Relaxed surfaces of CaIn2O4 (Pnma)

Miller indices refer to the conventional cell with roughly a = 9.7 Å, b = 3.2 Å, c = 11.3 Å. A slab's termination, or an adsorbate's site, needn't be the most stable one. Unless it was free, the lattice is the bulk crystal's, which may come from another functional.

A (201) slab (12 Ca, 24 In and 48 O atoms), relaxed in r2SCAN:
84
Lattice="3.2193 0 0 0 24.6144 0 0 0 29.8116" pbc="T T F"
O 0.805 0.807 7.798
In 2.414 24.29 8.571
O 2.414 11.359 8.675
O 2.414 7.476 8.953
Ca 0.805 2.626 9.061
O 2.414 4.594 9.172
In 0.805 6.111 9.215
In 2.414 9.559 9.412
O 0.805 23.063 9.428
Ca 0.805 12.827 9.53
O 0.805 17.895 9.451
O 2.414 14.631 9.55
O 2.414 1.238 10.168
In 0.805 15.892 10.259
In 2.414 18.741 10.505
O 0.805 9.207 10.835
Ca 2.414 22.099 11.005
O 0.805 20.145 11.29
O 0.805 6.023 11.35
O 0.805 3.16 11.504
O 2.414 12.015 11.452
In 0.805 0.95 11.606
In 2.414 4.47 11.649
O 2.414 16.949 11.613
Ca 2.414 7.773 12.043
O 0.805 14.719 12.104
O 0.805 23.552 12.226
In 0.805 10.902 12.382
In 2.414 13.721 12.91
O 2.414 1.181 13.136
Ca 0.805 16.839 13.31
O 2.414 9.852 13.356
O 2.414 21.54 13.525
In 0.805 20.158 13.627
O 2.414 4.517 13.816
O 0.805 7.518 13.793
In 2.414 23.666 13.783
O 0.805 12.431 13.921
O 2.414 18.65 13.916
Ca 0.805 2.498 14.341
O 2.414 15.207 14.577
In 0.805 5.65 14.791
In 2.414 8.553 15.02
O 0.805 23.611 15.235
Ca 2.414 11.705 15.47
O 2.414 1.772 15.891
O 0.805 20.168 15.895
O 2.414 6.685 16.019
O 0.805 9.686 15.996
In 0.805 15.152 16.029
In 2.414 18.659 16.184
O 0.805 17.278 16.287
O 0.805 4.351 16.456
Ca 2.414 21.979 16.502
O 0.805 13.022 16.676
In 0.805 0.482 16.901
In 2.414 3.301 17.43
O 2.414 15.266 17.585
O 2.414 24.098 17.708
Ca 0.805 6.431 17.769
In 0.805 9.733 18.163
In 2.414 13.253 18.206
O 0.805 21.869 18.199
O 2.414 11.043 18.308
O 0.805 2.188 18.359
O 2.414 8.18 18.461
O 2.414 18.673 18.522
Ca 0.805 16.719 18.807
O 2.414 4.996 18.977
In 0.805 20.076 19.306
O 0.805 12.965 19.644
In 2.414 22.925 19.552
Ca 2.414 1.376 20.281
O 0.805 24.186 20.261
In 0.805 4.645 20.399
O 2.414 15.754 20.383
O 2.414 20.923 20.361
In 2.414 8.092 20.596
O 0.805 9.609 20.639
Ca 2.414 11.577 20.751
O 0.805 6.727 20.858
O 0.805 2.844 21.137
In 0.805 14.527 21.241
O 2.414 13.396 22.014
